Relaxed point defects in Mg2AgGaS4 (Pmn21)

Each is one defect in a periodic cell, named by the atoms that it adds and removes. Nearby atoms may have rearranged, and its site needn't be the most stable one. Unless it was free, the lattice is the bulk crystal's, which may come from another functional.

One Mg vacancy (Ag8Ga8Mg15S32, net moment 2 μB), relaxed in r2SCAN:
63
Lattice="8.083 6.7662 -6.4903 16.166 0 -12.9807 -16.166 -13.5324 0" pbc="T T T"
S 12.114 -1.275 -17.195
S 20.201 5.478 -17.197
S 9.946 -4.545 -17.052
S 18.022 2.236 -17.068
Mg 10.082 -2.249 -16.27
Ga 8.117 -5.554 -16.239
Ga 16.166 1.199 -16.191
Mg 18.187 4.524 -16.194
S 8.065 -5.515 -13.946
S 16.288 1.297 -13.944
S 10.273 -2.225 -13.802
S 2.097 -9.012 -13.745
S 4.03 -5.812 -13.669
S 12.157 1 -13.656
Ga 3.984 -8.005 -12.991
Ag 0.036 -7.828 -12.993
Mg 6.038 -4.586 -12.975
Mg 10.094 -4.546 -13.024
Ga 12.129 -1.178 -12.986
Ag 8.089 -1.118 -12.988
Mg 14.225 2.195 -13.016
S 4.053 -1.281 -10.722
S 12.122 5.492 -10.714
S -1.854 -11.297 -10.55
S 1.853 -4.523 -10.527
S 6.216 -4.527 -10.528
S 9.958 2.242 -10.538
S -0.012 -7.742 -10.419
S 8.103 -0.991 -10.421
Mg 2.008 -2.192 -9.762
Ga 8.091 1.189 -9.762
Ag -4.017 -12.421 -9.735
Mg -2.009 -8.988 -9.742
Ag 4.036 -5.653 -9.727
Ga -0.011 -5.572 -9.726
Mg 6.08 -2.207 -9.748
Mg 10.088 4.56 -9.733
S 8.085 1.289 -7.466
S -0.001 -5.477 -7.447
S -5.898 -9.017 -7.285
S -2.161 -9.035 -7.29
S 2.171 -2.231 -7.3
S 5.927 -2.225 -7.288
S -4.049 -5.797 -7.22
S 4.039 0.992 -7.205
Mg -6.033 -11.33 -6.487
Ga -4.022 -7.934 -6.522
Mg -2.078 -4.589 -6.49
Mg 2.049 -4.554 -6.502
Ga 4.043 -1.197 -6.511
Ag -0.028 -1.132 -6.484
Mg 6.044 2.228 -6.494
Ag 8.106 5.743 -6.522
S -9.973 -11.297 -4.033
S -1.876 -4.541 -4.029
S -8.092 -7.747 -3.939
S -0.002 -0.98 -3.929
Ag -4.123 -5.626 -3.287
Mg -2.018 -2.204 -3.268
Mg -10.095 -8.965 -3.239
Ag 3.99 1.113 -3.206
S -10.289 -9.026 -0.79
S -2.145 -2.202 -0.799
